Relaxed crystal structures

Li3CoH6 (C2/m), relaxed in r2SCAN:
{"group": "C2/m", "cell": {"a": 7.988, "b": 4.626, "c": 4.647, "beta": 124.48}, "sites": [["Li", "2a", 0, 0, 0], ["Li", "4i", 0.2453, 0, 0.7333], ["Co", "2d", 0, 0.5, 0.5], ["H", "4i", 0.279, 0, 0.1895], ["H", "8j", 0.0492, 0.2695, 0.3267]]}

LiAl2H7 (C2/c), relaxed in r2SCAN:
{"group": "C2/c", "cell": {"a": 15.859, "b": 4.339, "c": 4.849, "beta": 92.11}, "sites": [["Li", "4c", 0.25, 0.25, 0], ["Al", "8f", 0.0998, 0.2379, 0.2957], ["H", "4e", 0, 0.3929, 0.25], ["H", "8f", 0.1987, 0.1061, 0.316], ["H", "8f", 0.0676, 0.9382, 0.0867], ["H", "8f", 0.1296, 0.5583, 0.4988]]}

LiFeAlH6 (P312), relaxed in r2SCAN:
{"group": "P312", "cell": {"a": 4.221, "c": 4.48}, "sites": [["Li", "1a", 0, 0, 0], ["Fe", "1d", "1/3", "2/3", 0.5], ["Al", "1f", "2/3", "1/3", 0.5], ["H", "6l", 0.0411, 0.3789, 0.2785]]}

LiFeAlH6 (P312), relaxed in r2SCAN:
{"group": "P312", "cell": {"a": 4.235, "c": 4.92}, "sites": [["Li", "1c", "1/3", "2/3", 0], ["Fe", "1d", "1/3", "2/3", 0.5], ["Al", "1f", "2/3", "1/3", 0.5], ["H", "6l", 0.046, 0.3639, 0.3054]]}

LiFeAlH6 (R3), relaxed in r2SCAN:
{"group": "R3", "cell": {"a": 4.241, "c": 13.216}, "sites": [["Li", "3a", 0, 0, 0], ["Fe", "3a", 0, 0, 0.1949], ["Al", "3a", 0, 0, 0.5205], ["H", "9b", 0.0325, 0.6294, 0.9375], ["H", "9b", 0.056, 0.3592, 0.7891]]}

LiFeAlH6 (P31c), relaxed in r2SCAN:
{"group": "P31c", "cell": {"a": 4.237, "c": 8.926}, "sites": [["Li", "2b", "2/3", "1/3", 0], ["Fe", "2b", "2/3", "1/3", 0.2891], ["Al", "2a", 0, 0, 0.28], ["H", "6c", 0.3867, 0.0274, 0.1814], ["H", "6c", 0.3672, 0.3013, 0.4017]]}

LiFeAlH6 (P312), relaxed in r2SCAN:
{"group": "P312", "cell": {"a": 4.776, "c": 4.368}, "sites": [["Li", "1c", "1/3", "2/3", 0], ["Fe", "1a", 0, 0, 0], ["Al", "1b", 0, 0, 0.5], ["H", "6l", 0.28, 0.0138, 0.2064]]}
